Relaxed structures: SrSnO3/BiInO3 on LaInO3(001)

Each layer is strained to the substrate's lattice, and an alloy is one ordered cell. In a superlattice, the layers' middles were held while the interfaces relaxed.

Bulk BiInO3, strained in its (001) plane, started from a⁻a⁻c⁺ tilts (BiInO3), relaxed in r2SCAN:
{"group": "Pnma", "cell": {"a": 5.839, "b": 8.103, "c": 5.839}, "sites": [["Bi", "4c", 0.037, 0.75, 0.4931], ["In", "4a", 0, 0, 0], ["O", "4c", 0.04, 0.25, 0.1321], ["O", "8d", 0.1856, 0.0587, 0.6764]]}

Bulk BiInO3, strained in its (001) plane, started from a⁻a⁻c⁻ tilts (BiInO3), relaxed in r2SCAN:
{"group": "C2/c", "cell": {"a": 9.901, "b": 5.839, "c": 5.839, "beta": 124.74}, "sites": [["Bi", "4e", 0, 0.2681, 0.75], ["In", "4d", 0.25, 0.25, 0.5], ["O", "4e", 0, 0.3504, 0.25], ["O", "8f", 0.2145, 0.0748, 0.1448]]}

A superlattice of the two layers (11 Bi, 11 In, 72 O, 13 Sn and 13 Sr atoms), relaxed in r2SCAN:
120
Lattice="5.839 0 0 0 5.839 0 0 0 48.199" pbc="T T T"
In 0.035 0.003 0.013
Sn 2.857 2.928 0.023
O 3.972 1.193 0.434
O 4.641 4.023 0.467
Bi 2.917 5.623 1.949
O 0.719 0.243 2.05
Bi 5.78 2.664 2.03
O 2.231 3.135 2.028
O 4.048 1.148 3.491
O 4.843 3.981 3.612
In 2.954 2.916 4.058
In 5.831 5.834 4.064
O 1.059 1.833 4.517
O 1.917 4.763 4.511
Bi 2.87 0.208 6.084
O 3.703 2.68 6.086
Bi 0.046 3.134 6.056
O 5.064 5.603 6.083
O 1.03 1.836 7.628
O 1.89 4.755 7.628
In 0 0 8.103
In 2.92 2.92 8.103
O 3.949 1.084 8.579
O 4.809 4.003 8.579
O 0.771 0.234 10.129
Bi 5.799 2.704 10.129
O 2.148 3.153 10.129
Bi 2.96 5.623 10.129
O 3.949 1.084 11.679
O 4.809 4.003 11.679
In 0 0 12.155
In 2.92 2.92 12.155
O 1.03 1.836 12.63
O 1.89 4.755 12.63
Bi 2.879 0.216 14.18
O 3.691 2.686 14.18
Bi 0.04 3.135 14.18
O 5.068 5.605 14.18
O 1.017 1.843 15.731
O 1.885 4.762 15.733
In 2.925 2.93 16.205
In 5.83 5.837 16.2
O 3.919 1.072 16.661
O 4.766 4.042 16.754
O 0.757 0.251 18.208
O 2.16 3.153 18.219
Bi 2.961 5.636 18.183
Bi 0.007 2.69 18.31
O 3.917 1.034 19.809
O 4.802 3.949 19.941
In 5.822 0.025 20.249
In 2.9 2.907 20.267
O 1.027 1.83 20.599
O 1.603 4.54 20.829
Bi 0.13 3.295 22.142
Sr 2.867 0.202 22.332
O 3.482 2.757 22.318
O 5.308 5.585 22.328
O 1.304 1.595 23.924
O 1.564 4.48 23.937
Sn 5.799 0.016 24.295
Sn 2.952 2.916 24.282
O 4.212 1.301 24.661
O 4.48 4.271 24.689
O 0.452 0.098 26.272
Sr 5.806 2.78 26.269
O 2.469 3 26.272
Sr 2.953 5.684 26.318
O 4.238 1.313 27.98
O 4.532 4.23 27.978
Sn 0.006 0 28.267
Sn 2.919 2.915 28.264
O 1.318 1.6 28.575
O 1.613 4.525 28.566
Sr 2.891 0.146 30.262
O 3.346 2.829 30.259
Sr 0.031 3.066 30.255
O 5.416 5.746 30.26
O 1.308 1.609 31.953
O 1.612 4.529 31.953
Sn 0 0 32.251
Sn 2.92 2.92 32.251
O 4.227 1.31 32.548
O 4.531 4.23 32.548
O 0.426 0.092 34.244
Sr 5.807 2.77 34.244
O 2.494 3.011 34.244
Sr 2.951 5.69 34.244
O 4.227 1.31 35.94
O 4.531 4.23 35.94
Sn 0 0 36.238
Sn 2.92 2.92 36.238
O 1.308 1.609 36.535
O 1.612 4.529 36.535
Sr 2.888 0.149 38.231
O 3.345 2.828 38.231
Sr 0.032 3.069 38.231
O 5.413 5.747 38.231
O 1.307 1.61 39.929
O 1.608 4.532 39.929
Sn 5.836 0.003 40.223
Sn 2.917 2.923 40.223
O 4.227 1.316 40.521
O 4.526 4.236 40.519
O 0.421 0.098 42.22
Sr 5.804 2.774 42.204
O 2.486 3.016 42.215
Sr 2.946 5.697 42.207
O 4.22 1.326 43.908
O 4.524 4.233 43.888
Sn 5.829 0.011 44.211
Sn 2.917 2.936 44.211
O 1.302 1.625 44.504
O 1.617 4.541 44.509
Sr 0.005 3.115 46.143
Sr 2.895 0.209 46.155
O 3.361 2.812 46.226
O 5.379 5.699 46.181
O 1.161 1.832 47.897
O 1.882 4.714 47.971
